Relaxed structures from a DFT study of these cases, among others:
- the vacancy left by removing a top Al atom (originally bonded to 5 F) and 3 F on α-AlF3(01-12) at its fivefold site
- the reaction Al* + 3 F* + HCl(g) → Al vacancy + AlF2Cl(g) + HF(g) at a top Al atom (originally bonded to 5 F) on α-AlF3(01-12) at its fivefold site
- the reaction Al* + 3 F* → Al vacancy + AlF3(g) at a top Al atom (originally bonded to 5 F) on α-AlF3(01-12) at its fivefold site
- the reaction AlCl* + 2 F* → Al vacancy + AlF2Cl(g) at a top Al atom (originally bonded to 5 F) on α-AlF3(01-12) at its fivefold site
- the reaction Al* + F* + HCl(g) → AlCl* + HF(g) at a top Al atom (originally bonded to 5 F) on α-AlF3(01-12) at its fivefold site
- the etch reaction AlF3(s) + HCl(g) → AlF2Cl(g) + HF(g) of bulk AlF3 (R-3c)
- a top Al atom (originally bonded to 5 F) carrying 1 Cl (the surface has 1 F fewer) on α-AlF3(01-12) at its fivefold site
- the reaction Al* + 3 F* + SiCl4(g) → Al vacancy + AlF2Cl(g) + SiFCl3(g) at a top Al atom (originally bonded to 5 F) on α-AlF3(01-12) at its fivefold site

They can include metastable forms and reference structures, such as a clean host or a free molecule. Learned potentials proposed many of the starting structures, and made any amorphous part.

A slab (47 Al and 141 F atoms), relaxed in r2SCAN+rVV10 with the first 56 atoms held:
188
Lattice="13.872 0 0 0.5614 13.8607 0 0 0 30" pbc="T T F"
F 6.68 0.451 6
F 13.616 0.451 6.001
F 3.353 3.916 6
F 10.285 3.914 6.001
F 6.958 7.379 6.001
F 13.898 7.383 6
F 3.633 10.847 6
F 10.57 10.849 6
F 1.965 0.369 7.363
F 8.901 0.369 7.363
F 3.991 1.794 7.396
F 10.927 1.794 7.397
F 5.574 3.834 7.363
F 12.509 3.834 7.362
F 0.663 5.26 7.395
F 7.6 5.259 7.396
F 2.246 7.3 7.363
F 9.181 7.299 7.362
F 4.272 8.725 7.396
F 11.207 8.725 7.395
F 5.854 10.765 7.363
F 12.791 10.765 7.363
F 0.944 12.19 7.396
F 7.88 12.19 7.396
Al 0.153 0.141 7.579
Al 7.089 0.141 7.579
Al 3.762 3.606 7.579
Al 10.697 3.606 7.58
Al 0.434 7.072 7.579
Al 7.37 7.071 7.579
Al 4.042 10.536 7.579
Al 10.978 10.537 7.579
Al 3.605 0.18 7.966
Al 10.541 0.18 7.967
Al 0.277 3.646 7.966
Al 7.214 3.645 7.967
Al 3.886 7.111 7.966
Al 10.822 7.111 7.965
Al 0.559 10.576 7.966
Al 7.494 10.576 7.966
F 6.93 1.913 8.076
F 13.866 1.913 8.076
F 2.002 3.298 8.083
F 8.938 3.297 8.086
F 3.603 5.378 8.076
F 10.539 5.378 8.075
F 5.611 6.763 8.085
F 12.546 6.763 8.082
F 7.211 8.843 8.075
F 14.147 8.843 8.077
F 2.283 10.227 8.084
F 9.219 10.228 8.083
F 3.883 12.308 8.076
F 10.819 12.308 8.077
F 5.891 13.693 8.084
F 12.827 13.693 8.084
F 11.062 3.356 9.448
F 0.814 6.804 9.419
F 7.755 6.8 9.415
F 4.424 10.262 9.416
F 11.356 10.281 9.438
F 1.09 13.734 9.425
F 8.038 13.721 9.418
F 4.099 3.369 9.498
F 3.298 0.592 9.619
F 10.208 0.599 9.604
F 6.862 4.076 9.602
F 13.887 4.085 9.613
F 3.572 7.504 9.621
F 10.497 7.592 9.597
F 7.193 11.002 9.616
F 14.111 10.999 9.616
F 9.049 4.082 10.784
F 11.238 5.522 10.801
F 5.469 0.581 10.875
F 12.39 0.583 10.877
F 0.674 2.011 10.913
F 7.616 2.004 10.855
F 5.74 7.518 10.853
F 12.678 7.558 10.866
F 0.951 8.948 10.878
F 7.889 8.947 10.86
F 2.409 10.993 10.868
F 9.36 10.987 10.916
F 4.561 12.394 10.866
F 11.487 12.416 10.933
F 2.126 4.048 11.046
F 4.268 5.461 10.981
Al 0.279 0.273 11.14
Al 7.214 0.272 11.129
Al 0.556 7.206 11.129
Al 7.489 7.203 11.126
Al 4.163 10.663 11.131
Al 10.789 3.796 11.245
Al 11.106 10.668 11.156
Al 10.666 0.315 11.307
Al 3.899 3.722 11.291
Al 7.382 3.749 11.302
Al 0.385 3.751 11.343
Al 10.958 7.199 11.296
Al 0.704 10.672 11.346
Al 7.631 10.666 11.348
Al 3.755 0.259 11.356
Al 4.029 7.2 11.358
F 3.509 2 11.647
F 10.412 2.034 11.616
F 5.652 3.398 11.644
F 12.538 3.407 11.565
F 7.114 5.509 11.616
F 14.023 5.519 11.618
F 2.265 6.894 11.618
F 9.212 6.903 11.597
F 3.771 8.971 11.592
F 10.731 8.968 11.649
F 5.881 10.344 11.612
F 12.82 10.354 11.624
F 7.392 12.429 11.611
F 14.32 12.431 11.62
F 2.552 13.795 11.609
F 9.494 13.804 11.617
F 6.95 0.731 12.873
F 13.805 0.71 12.885
F 10.515 4.277 12.851
F 7.175 7.71 12.852
F 14.112 7.671 12.868
F 3.837 11.119 12.867
F 10.814 11.106 12.943
F 7.899 3.459 13.004
F 11.377 6.941 13.041
F 11.036 0.047 13.069
F 0.623 3.488 13.12
F 3.662 4.09 13.055
F 4.453 6.992 13.06
F 1.086 10.386 13.073
F 8.029 10.374 13.069
F 4.746 13.792 13.053
F 2.131 0.6 14.284
F 4.282 2.071 14.348
F 5.863 4.211 14.334
F 9.371 7.684 14.306
F 8.095 12.524 14.318
F 7.925 5.664 14.356
F 2.407 7.623 14.372
F 4.563 9.082 14.404
F 6.001 11.018 14.402
F 12.932 11 14.394
F 1.242 12.5 14.424
Al 0.414 0.377 14.514
Al 7.271 0.399 14.537
F 1.007 5.606 14.474
Al 0.689 7.333 14.502
Al 7.618 7.38 14.486
Al 4.254 10.803 14.514
Al 11.208 10.831 14.597
F 9.041 0.475 14.727
Al 7.529 3.873 14.7
Al 10.869 0.344 14.797
Al 11.118 7.304 14.754
F 11.451 9.074 14.798
Al 3.877 0.405 14.887
Al 0.656 3.796 14.865
Al 4.129 3.82 14.868
Al 4.179 7.326 14.895
Al 0.849 10.762 14.91
Al 7.743 10.812 14.886
F 7.174 2.085 14.99
F 3.834 5.595 15.046
F 12.893 7.023 15.025
F 12.642 0.006 15.091
F 6.006 7.053 15.101
F 0.513 8.971 15.138
F 2.631 10.463 15.114
F 9.568 10.578 15.124
F 4.135 12.438 15.106
F 5.681 0.081 15.166
F 0.308 2.001 15.154
F 2.324 3.555 15.216
F 7.509 9.011 15.152
F 11.011 1.886 15.327
F 11.155 12.486 15.288
F 13.29 4.264 15.832
F 8.416 3.952 16.076
F 10.636 6.569 16.134
F 4.657 3.557 16.426
F 3.423 0.724 16.451
F 3.871 7.786 16.467
F 0.479 11.185 16.478
F 7.496 11.274 16.466

A slab (47 Al and 141 F atoms), relaxed in r2SCAN+rVV10 with the first 56 atoms held:
188
Lattice="13.872 0 0 0.5614 13.8607 0 0 0 30" pbc="T T F"
F 6.68 0.451 6
F 13.616 0.451 6.001
F 3.353 3.916 6
F 10.285 3.914 6.001
F 6.958 7.379 6.001
F 13.898 7.383 6
F 3.633 10.847 6
F 10.57 10.849 6
F 1.965 0.369 7.363
F 8.901 0.369 7.363
F 3.991 1.794 7.396
F 10.927 1.794 7.397
F 5.574 3.834 7.363
F 12.509 3.834 7.362
F 0.663 5.26 7.395
F 7.6 5.259 7.396
F 2.246 7.3 7.363
F 9.181 7.299 7.362
F 4.272 8.725 7.396
F 11.207 8.725 7.395
F 5.854 10.765 7.363
F 12.791 10.765 7.363
F 0.944 12.19 7.396
F 7.88 12.19 7.396
Al 0.153 0.141 7.579
Al 7.089 0.141 7.579
Al 3.762 3.606 7.579
Al 10.697 3.606 7.58
Al 0.434 7.072 7.579
Al 7.37 7.071 7.579
Al 4.042 10.536 7.579
Al 10.978 10.537 7.579
Al 3.605 0.18 7.966
Al 10.541 0.18 7.967
Al 0.277 3.646 7.966
Al 7.214 3.645 7.967
Al 3.886 7.111 7.966
Al 10.822 7.111 7.965
Al 0.559 10.576 7.966
Al 7.494 10.576 7.966
F 6.93 1.913 8.076
F 13.866 1.913 8.076
F 2.002 3.298 8.083
F 8.938 3.297 8.086
F 3.603 5.378 8.076
F 10.539 5.378 8.075
F 5.611 6.763 8.085
F 12.546 6.763 8.082
F 7.211 8.843 8.075
F 14.147 8.843 8.077
F 2.283 10.227 8.084
F 9.219 10.228 8.083
F 3.883 12.308 8.076
F 10.819 12.308 8.077
F 5.891 13.693 8.084
F 12.827 13.693 8.084
F 4.136 3.333 9.438
F 7.752 6.801 9.411
F 4.428 10.272 9.422
F 11.35 10.289 9.443
F 1.097 13.718 9.416
F 8.039 13.731 9.421
F 11.051 3.357 9.459
F 0.79 6.827 9.465
F 3.297 0.609 9.617
F 10.211 0.585 9.61
F 6.851 4.075 9.603
F 13.846 4.079 9.601
F 3.581 7.53 9.614
F 10.519 7.581 9.603
F 7.196 11.01 9.617
F 14.116 10.979 9.622
F 0.672 1.994 10.838
F 9.032 4.077 10.817
F 11.226 5.505 10.826
F 5.742 7.533 10.845
F 5.467 0.599 10.867
F 12.393 0.583 10.88
F 7.599 2.02 10.875
F 2.135 4.036 10.93
F 4.291 5.463 10.888
F 12.684 7.543 10.947
F 0.955 8.937 10.944
F 7.887 8.958 10.86
F 2.415 10.993 10.865
F 9.356 10.998 10.925
F 4.566 12.413 10.879
F 11.483 12.418 10.961
Al 0.281 0.266 11.127
Al 7.215 0.278 11.127
Al 7.488 7.216 11.12
Al 4.16 10.668 11.138
Al 3.892 3.739 11.158
Al 0.564 7.191 11.243
Al 11.105 10.663 11.168
Al 3.756 0.278 11.347
Al 10.672 0.311 11.322
Al 0.388 3.725 11.307
Al 7.364 3.765 11.304
Al 10.79 3.788 11.26
Al 10.959 7.193 11.312
Al 4.034 7.204 11.35
Al 0.707 10.662 11.358
Al 7.631 10.674 11.353
F 3.516 2.039 11.636
F 10.403 2.028 11.609
F 5.618 3.425 11.645
F 12.542 3.39 11.594
F 7.092 5.518 11.612
F 14.038 5.466 11.616
F 2.303 6.849 11.602
F 9.199 6.898 11.577
F 3.784 8.973 11.612
F 10.717 8.968 11.647
F 5.88 10.359 11.615
F 12.816 10.361 11.632
F 7.387 12.442 11.616
F 14.328 12.435 11.605
F 2.566 13.816 11.614
F 9.489 13.816 11.631
F 7.173 7.706 12.848
F 13.847 0.722 12.873
F 6.919 0.752 12.867
F 3.624 4.197 12.938
F 10.468 4.219 12.875
F 3.846 11.165 12.869
F 0.764 3.319 13.023
F 4.491 6.908 13.042
F 11.305 6.91 13.04
F 0.331 7.578 12.979
F 10.799 11.097 12.954
F 4.196 0.024 13.067
F 11.075 0.095 13.092
F 7.751 3.488 13.056
F 1.111 10.443 13.072
F 8.011 10.381 13.077
F 1.039 5.469 14.174
F 2.167 0.617 14.33
F 2.485 7.604 14.29
F 9.339 7.659 14.307
F 4.585 9.098 14.304
F 8.081 12.521 14.341
F 4.257 2.191 14.438
F 7.857 5.626 14.357
F 5.997 11.039 14.431
F 12.92 11.012 14.387
F 1.259 12.521 14.44
Al 0.43 0.387 14.51
Al 7.305 0.393 14.505
F 9.065 0.465 14.546
Al 7.607 7.378 14.485
Al 4.253 10.808 14.512
Al 3.972 3.92 14.604
Al 11.208 10.797 14.604
Al 0.624 3.832 14.725
Al 10.868 0.298 14.845
Al 7.525 3.877 14.777
F 5.756 4.104 14.766
Al 0.765 7.218 14.777
Al 11.129 7.264 14.768
F 11.422 9.053 14.806
Al 3.891 0.4 14.894
Al 4.156 7.383 14.873
Al 0.844 10.732 14.912
Al 7.739 10.799 14.906
F 7.265 2.07 15.034
F 12.836 6.97 14.968
F 5.694 0.144 15.135
F 12.652 0.054 15.059
F 5.991 7.033 15.068
F 0.507 9 15.064
F 2.655 10.478 15.129
F 9.554 10.571 15.127
F 4.152 12.468 15.118
F 0.373 2.018 15.157
F 2.338 3.592 15.236
F 3.862 5.567 15.155
F 7.482 9.006 15.159
F 11.144 12.458 15.304
F 13.045 4.201 15.385
F 10.854 1.64 15.782
F 10.551 6.541 16.124
F 8.257 4.022 16.233
F 1.14 6.74 16.331
F 4.004 7.889 16.446
F 3.556 0.836 16.466
F 0.485 11.215 16.467
F 7.489 11.269 16.485

A slab (47 Al and 141 F atoms), relaxed in r2SCAN+rVV10 with the first 56 atoms held:
188
Lattice="13.872 0 0 0.5614 13.8607 0 0 0 30" pbc="T T F"
F 6.68 0.451 6
F 13.616 0.451 6.001
F 3.353 3.916 6
F 10.285 3.914 6.001
F 6.958 7.379 6.001
F 13.898 7.383 6
F 3.633 10.847 6
F 10.57 10.849 6
F 1.965 0.369 7.363
F 8.901 0.369 7.363
F 3.991 1.794 7.396
F 10.927 1.794 7.397
F 5.574 3.834 7.363
F 12.509 3.834 7.362
F 0.663 5.26 7.395
F 7.6 5.259 7.396
F 2.246 7.3 7.363
F 9.181 7.299 7.362
F 4.272 8.725 7.396
F 11.207 8.725 7.395
F 5.854 10.765 7.363
F 12.791 10.765 7.363
F 0.944 12.19 7.396
F 7.88 12.19 7.396
Al 0.153 0.141 7.579
Al 7.089 0.141 7.579
Al 3.762 3.606 7.579
Al 10.697 3.606 7.58
Al 0.434 7.072 7.579
Al 7.37 7.071 7.579
Al 4.042 10.536 7.579
Al 10.978 10.537 7.579
Al 3.605 0.18 7.966
Al 10.541 0.18 7.967
Al 0.277 3.646 7.966
Al 7.214 3.645 7.967
Al 3.886 7.111 7.966
Al 10.822 7.111 7.965
Al 0.559 10.576 7.966
Al 7.494 10.576 7.966
F 6.93 1.913 8.076
F 13.866 1.913 8.076
F 2.002 3.298 8.083
F 8.938 3.297 8.086
F 3.603 5.378 8.076
F 10.539 5.378 8.075
F 5.611 6.763 8.085
F 12.546 6.763 8.082
F 7.211 8.843 8.075
F 14.147 8.843 8.077
F 2.283 10.227 8.084
F 9.219 10.228 8.083
F 3.883 12.308 8.076
F 10.819 12.308 8.077
F 5.891 13.693 8.084
F 12.827 13.693 8.084
F 4.121 3.34 9.445
F 0.809 6.8 9.428
F 7.739 6.796 9.412
F 4.42 10.268 9.419
F 11.344 10.308 9.447
F 1.106 13.739 9.428
F 8.036 13.736 9.42
F 11.058 3.352 9.459
F 3.302 0.612 9.62
F 10.22 0.582 9.611
F 6.84 4.074 9.6
F 13.87 4.077 9.616
F 3.571 7.529 9.616
F 10.519 7.514 9.613
F 7.191 11.018 9.609
F 14.136 11.004 9.617
F 9.032 4.079 10.801
F 7.875 8.953 10.838
F 5.469 0.61 10.879
F 12.409 0.586 10.892
F 0.688 2.016 10.915
F 7.601 2.023 10.873
F 4.271 5.469 10.903
F 11.23 5.482 10.855
F 5.731 7.53 10.861
F 12.68 7.536 10.928
F 0.97 8.938 10.875
F 2.42 10.996 10.876
F 9.351 11.024 10.947
F 4.565 12.416 10.881
F 11.508 12.419 10.924
F 2.129 4.046 10.99
Al 0.287 0.268 11.14
Al 7.224 0.276 11.131
Al 0.554 7.207 11.142
Al 7.491 7.217 11.121
Al 4.163 10.671 11.133
Al 3.895 3.735 11.164
Al 11.105 10.668 11.207
Al 10.682 0.287 11.328
Al 0.377 3.748 11.341
Al 7.368 3.769 11.296
Al 10.78 3.77 11.264
Al 4.029 7.211 11.345
Al 7.631 10.676 11.335
Al 3.765 0.278 11.35
Al 10.952 7.172 11.368
Al 0.707 10.662 11.354
F 10.657 8.958 11.536
F 3.516 2.041 11.648
F 10.413 2.006 11.596
F 5.616 3.427 11.646
F 12.546 3.396 11.61
F 7.076 5.518 11.603
F 14.048 5.506 11.631
F 2.283 6.874 11.608
F 9.184 6.878 11.596
F 3.774 8.972 11.621
F 12.839 10.337 11.601
F 5.871 10.352 11.588
F 7.367 12.446 11.601
F 14.344 12.432 11.627
F 2.574 13.819 11.625
F 9.494 13.806 11.629
F 13.863 0.729 12.885
F 6.944 0.768 12.869
F 10.446 4.14 12.888
F 3.639 4.199 12.95
F 0.317 7.661 12.89
F 7.167 7.697 12.853
F 3.867 11.152 12.875
F 7.768 3.52 13.042
F 7.947 10.337 13.039
F 10.905 11.178 12.959
F 4.198 0.018 13.077
F 11.09 0.061 13.099
F 0.688 3.502 13.139
F 11.302 6.792 13.076
F 4.441 6.916 13.063
F 1.134 10.371 13.068
F 11.667 9.013 13.714
F 8.027 12.505 14.237
F 9.366 7.859 14.279
F 2.183 0.644 14.378
F 4.315 2.175 14.423
F 7.963 5.663 14.367
F 2.46 7.528 14.432
F 4.578 9.068 14.357
F 1.353 12.498 14.354
Al 0.45 0.352 14.504
Al 7.347 0.373 14.5
F 0.991 5.588 14.499
Al 0.712 7.352 14.536
Al 7.681 7.414 14.48
Al 4.285 10.81 14.514
F 6.006 11.017 14.455
F 13.028 10.952 14.464
F 9.091 0.331 14.628
Al 4.053 3.893 14.591
Al 11.297 10.533 14.63
F 5.821 4.104 14.727
Al 7.603 3.899 14.769
Al 11.19 7.616 14.777
Al 10.9 0.108 14.867
Al 3.929 0.395 14.904
Al 0.672 3.797 14.895
Al 4.24 7.347 14.887
F 9.54 10.5 14.91
Al 0.897 10.777 14.92
Al 7.784 10.793 14.861
F 7.38 2.072 15
F 5.734 0.17 15.15
F 0.323 2.006 15.125
F 6.038 7.006 15.053
F 12.944 7.13 15.073
F 2.698 10.464 15.125
F 4.176 12.471 15.128
F 13.278 13.781 15.063
F 2.406 3.571 15.233
F 3.909 5.532 15.164
F 0.651 8.985 15.184
F 7.434 9.012 15.183
F 11.203 12.291 15.323
F 10.942 1.495 15.749
F 10.631 6.51 15.876
F 11.347 9.22 15.896
F 13.503 4.229 16.079
F 8.19 4.065 16.288
F 7.594 11.319 16.434
F 3.6 0.857 16.472
F 3.98 7.76 16.478
F 0.665 11.287 16.488

A slab (47 Al and 141 F atoms), relaxed in r2SCAN+rVV10 with the first 56 atoms held:
188
Lattice="13.872 0 0 0.5614 13.8607 0 0 0 30" pbc="T T F"
F 6.68 0.451 6
F 13.616 0.451 6.001
F 3.353 3.916 6
F 10.285 3.914 6.001
F 6.958 7.379 6.001
F 13.898 7.383 6
F 3.633 10.847 6
F 10.57 10.849 6
F 1.965 0.369 7.363
F 8.901 0.369 7.363
F 3.991 1.794 7.396
F 10.927 1.794 7.397
F 5.574 3.834 7.363
F 12.509 3.834 7.362
F 0.663 5.26 7.395
F 7.6 5.259 7.396
F 2.246 7.3 7.363
F 9.181 7.299 7.362
F 4.272 8.725 7.396
F 11.207 8.725 7.395
F 5.854 10.765 7.363
F 12.791 10.765 7.363
F 0.944 12.19 7.396
F 7.88 12.19 7.396
Al 0.153 0.141 7.579
Al 7.089 0.141 7.579
Al 3.762 3.606 7.579
Al 10.697 3.606 7.58
Al 0.434 7.072 7.579
Al 7.37 7.071 7.579
Al 4.042 10.536 7.579
Al 10.978 10.537 7.579
Al 3.605 0.18 7.966
Al 10.541 0.18 7.967
Al 0.277 3.646 7.966
Al 7.214 3.645 7.967
Al 3.886 7.111 7.966
Al 10.822 7.111 7.965
Al 0.559 10.576 7.966
Al 7.494 10.576 7.966
F 6.93 1.913 8.076
F 13.866 1.913 8.076
F 2.002 3.298 8.083
F 8.938 3.297 8.086
F 3.603 5.378 8.076
F 10.539 5.378 8.075
F 5.611 6.763 8.085
F 12.546 6.763 8.082
F 7.211 8.843 8.075
F 14.147 8.843 8.077
F 2.283 10.227 8.084
F 9.219 10.228 8.083
F 3.883 12.308 8.076
F 10.819 12.308 8.077
F 5.891 13.693 8.084
F 12.827 13.693 8.084
F 4.119 3.346 9.447
F 0.825 6.797 9.417
F 7.749 6.799 9.416
F 4.426 10.266 9.424
F 11.36 10.259 9.425
F 1.105 13.741 9.432
F 8.025 13.73 9.419
F 11.057 3.362 9.459
F 3.303 0.61 9.619
F 10.243 0.575 9.622
F 6.836 4.079 9.6
F 13.868 4.082 9.613
F 3.571 7.529 9.618
F 10.492 7.572 9.597
F 7.186 11.002 9.615
F 14.126 11 9.616
F 9.024 4.069 10.789
F 11.236 5.509 10.809
F 5.464 0.595 10.881
F 12.412 0.587 10.89
F 0.678 2.022 10.918
F 7.585 2.02 10.869
F 4.265 5.474 10.912
F 5.736 7.523 10.86
F 12.686 7.54 10.864
F 0.969 8.941 10.868
F 7.883 8.947 10.867
F 2.424 10.989 10.876
F 9.357 10.977 10.896
F 4.569 12.41 10.885
F 11.493 12.387 10.889
F 2.124 4.052 10.987
Al 7.224 0.273 11.134
Al 0.56 7.208 11.123
Al 7.494 7.208 11.123
Al 4.172 10.672 11.139
Al 11.114 10.66 11.144
Al 0.276 0.272 11.153
Al 3.887 3.736 11.166
Al 0.368 3.747 11.341
Al 7.367 3.758 11.296
Al 10.773 3.772 11.272
Al 4.03 7.214 11.348
Al 10.959 7.183 11.296
Al 0.71 10.669 11.346
Al 7.642 10.676 11.348
Al 3.757 0.277 11.353
Al 10.693 0.283 11.382
F 3.514 2.042 11.645
F 10.408 2.024 11.616
F 5.612 3.438 11.646
F 12.532 3.432 11.614
F 7.094 5.516 11.611
F 14.045 5.517 11.623
F 2.279 6.889 11.618
F 9.205 6.897 11.602
F 10.735 8.948 11.618
F 3.785 8.974 11.624
F 5.885 10.346 11.614
F 12.835 10.332 11.611
F 7.382 12.433 11.615
F 14.344 12.425 11.625
F 2.57 13.817 11.615
F 9.484 13.8 11.604
F 10.422 4.328 12.842
F 6.913 0.746 12.867
F 13.881 0.723 12.899
F 3.632 4.202 12.95
F 7.16 7.7 12.853
F 14.136 7.668 12.866
F 10.811 11.038 12.908
F 3.861 11.148 12.879
F 7.753 3.486 13.047
F 11.386 6.948 13.042
F 11.658 13.743 13.046
F 4.162 0.013 13.082
F 0.687 3.504 13.127
F 4.443 6.94 13.071
F 1.116 10.36 13.061
F 8.034 10.392 13.069
F 11.447 2.018 14.288
F 7.846 5.636 14.348
F 9.36 7.642 14.3
F 2.161 0.59 14.447
F 9.097 0.648 14.4
F 4.282 2.178 14.418
F 2.432 7.571 14.386
F 4.579 9.085 14.406
F 6.024 11.035 14.382
F 12.964 10.961 14.385
F 1.275 12.492 14.371
F 8.169 12.543 14.386
Al 0.401 0.37 14.542
Al 7.383 0.425 14.502
F 1.011 5.592 14.457
Al 0.692 7.332 14.502
Al 7.617 7.38 14.482
Al 4.285 10.824 14.521
Al 4.02 3.895 14.599
Al 11.216 10.883 14.576
Al 7.565 3.863 14.77
F 5.783 4.121 14.773
Al 11.127 7.335 14.75
F 11.45 9.085 14.78
Al 3.933 0.39 14.917
Al 10.928 0.54 14.914
Al 0.639 3.789 14.882
Al 4.19 7.358 14.895
Al 0.86 10.775 14.89
Al 7.78 10.819 14.896
F 12.906 7.021 15.023
F 5.74 0.132 15.096
F 7.23 2.099 15.058
F 3.87 5.552 15.141
F 5.994 7.044 15.1
F 0.566 8.96 15.14
F 7.501 9.001 15.138
F 2.668 10.477 15.102
F 9.57 10.543 15.116
F 12.723 0.003 15.199
F 0.367 2.037 15.157
F 2.382 3.595 15.245
F 4.191 12.456 15.163
F 11.139 12.491 15.153
F 13.451 4.306 16.015
F 10.653 6.579 16.124
F 8.343 4.051 16.195
F 10.529 0.763 16.514
F 3.663 0.864 16.49
F 3.88 7.746 16.482
F 0.553 11.181 16.471
F 7.451 11.223 16.475

A slab (47 Al and 141 F atoms), relaxed in r2SCAN+rVV10 with the first 56 atoms held:
188
Lattice="13.872 0 0 0.5614 13.8607 0 0 0 30" pbc="T T F"
F 6.68 0.451 6
F 13.616 0.451 6.001
F 3.353 3.916 6
F 10.285 3.914 6.001
F 6.958 7.379 6.001
F 13.898 7.383 6
F 3.633 10.847 6
F 10.57 10.849 6
F 1.965 0.369 7.363
F 8.901 0.369 7.363
F 3.991 1.794 7.396
F 10.927 1.794 7.397
F 5.574 3.834 7.363
F 12.509 3.834 7.362
F 0.663 5.26 7.395
F 7.6 5.259 7.396
F 2.246 7.3 7.363
F 9.181 7.299 7.362
F 4.272 8.725 7.396
F 11.207 8.725 7.395
F 5.854 10.765 7.363
F 12.791 10.765 7.363
F 0.944 12.19 7.396
F 7.88 12.19 7.396
Al 0.153 0.141 7.579
Al 7.089 0.141 7.579
Al 3.762 3.606 7.579
Al 10.697 3.606 7.58
Al 0.434 7.072 7.579
Al 7.37 7.071 7.579
Al 4.042 10.536 7.579
Al 10.978 10.537 7.579
Al 3.605 0.18 7.966
Al 10.541 0.18 7.967
Al 0.277 3.646 7.966
Al 7.214 3.645 7.967
Al 3.886 7.111 7.966
Al 10.822 7.111 7.965
Al 0.559 10.576 7.966
Al 7.494 10.576 7.966
F 6.93 1.913 8.076
F 13.866 1.913 8.076
F 2.002 3.298 8.083
F 8.938 3.297 8.086
F 3.603 5.378 8.076
F 10.539 5.378 8.075
F 5.611 6.763 8.085
F 12.546 6.763 8.082
F 7.211 8.843 8.075
F 14.147 8.843 8.077
F 2.283 10.227 8.084
F 9.219 10.228 8.083
F 3.883 12.308 8.076
F 10.819 12.308 8.077
F 5.891 13.693 8.084
F 12.827 13.693 8.084
F 0.8 6.804 9.425
F 7.75 6.815 9.428
F 4.417 10.276 9.42
F 11.35 10.252 9.431
F 1.095 13.739 9.424
F 8.033 13.724 9.409
F 4.128 3.363 9.452
F 11.085 3.362 9.461
F 3.294 0.609 9.611
F 10.24 0.582 9.614
F 6.856 4.088 9.596
F 13.826 4.084 9.612
F 3.572 7.527 9.614
F 10.521 7.514 9.623
F 7.192 11.002 9.615
F 14.119 11 9.617
F 7.596 2.014 10.816
F 9.055 4.068 10.779
F 5.464 0.598 10.872
F 12.401 0.584 10.887
F 0.647 2.03 10.878
F 2.126 4.061 10.943
F 4.269 5.481 10.93
F 5.735 7.531 10.855
F 12.664 7.503 10.899
F 0.935 8.947 10.895
F 7.885 8.957 10.879
F 2.405 10.999 10.881
F 9.355 10.978 10.904
F 4.554 12.419 10.865
F 11.496 12.383 10.886
F 11.196 5.461 10.987
Al 0.281 0.28 11.14
Al 7.216 0.28 11.121
Al 0.555 7.208 11.141
Al 4.162 10.685 11.139
Al 3.896 3.746 11.197
Al 10.773 3.728 11.224
Al 7.479 7.217 11.155
Al 11.1 10.652 11.151
Al 10.688 0.249 11.345
Al 3.754 0.284 11.346
Al 0.388 3.753 11.321
Al 7.359 3.755 11.295
Al 4.029 7.225 11.353
Al 10.946 7.19 11.357
Al 0.698 10.68 11.356
Al 7.628 10.679 11.358
F 3.509 2.042 11.6
F 10.418 2.003 11.587
F 5.629 3.425 11.644
F 7.123 5.507 11.606
F 14.042 5.507 11.628
F 2.267 6.898 11.591
F 9.203 6.902 11.615
F 10.732 8.95 11.649
F 3.768 8.992 11.595
F 12.819 10.349 11.608
F 5.874 10.364 11.605
F 7.388 12.446 11.597
F 14.329 12.444 11.619
F 2.557 13.832 11.6
F 9.494 13.806 11.587
F 12.518 3.441 11.672
F 6.952 0.754 12.854
F 13.876 0.772 12.882
F 10.275 4.057 12.949
F 14.097 7.64 12.886
F 7.172 7.719 12.868
F 10.801 11.076 12.913
F 3.853 11.177 12.874
F 7.904 3.387 12.951
F 3.634 4.164 12.967
F 0.789 3.497 13.068
F 11.334 6.914 13.113
F 4.439 7.006 13.055
F 1.076 10.406 13.083
F 8.002 10.442 13.082
F 11.646 13.799 13.052
F 4.7 13.857 13.06
F 10.345 1.966 14.247
Al 9.144 3.249 14.231
F 3.494 2.053 14.289
F 2.306 7.097 14.269
F 9.251 7.095 14.387
F 3.892 9.073 14.437
F 12.824 10.401 14.402
F 5.88 10.458 14.438
F 0.525 12.477 14.418
F 9.517 13.706 14.404
Al 0.277 0.338 14.535
Al 7.269 0.384 14.521
F 7.238 5.606 14.49
Al 0.601 7.305 14.54
Al 7.452 7.255 14.533
Al 4.158 10.799 14.538
F 7.458 12.504 14.466
F 2.554 13.834 14.466
Al 11.11 10.78 14.586
Al 3.917 3.77 14.67
F 0.527 5.547 14.724
Al 0.532 3.717 14.799
F 10.871 9.03 14.793
Al 10.687 0.301 14.891
Al 3.795 0.369 14.896
F 7.921 1.986 14.938
Al 4.034 7.282 14.898
Al 10.963 7.258 14.854
Al 0.703 10.72 14.925
Al 7.628 10.723 14.934
F 5.63 0.633 15.089
F 12.495 0.585 15.078
F 4.109 5.49 15.054
F 12.791 7.373 15.05
F 7.832 8.907 15.105
F 2.505 10.969 15.134
F 9.451 10.963 15.122
F 4.548 12.408 15.125
F 0.701 1.945 15.15
F 5.413 3.346 15.212
F 12.795 3.715 15.164
F 5.8 7.535 15.151
F 0.887 8.908 15.16
F 11.535 12.359 15.16
F 2.22 3.886 15.337
F 9.397 4.307 15.445
F 10.795 6.683 16.377
F 10.274 0.635 16.462
F 3.415 0.719 16.476
F 3.502 7.57 16.456
F 7.268 11.007 16.532
F 14.146 11.041 16.5
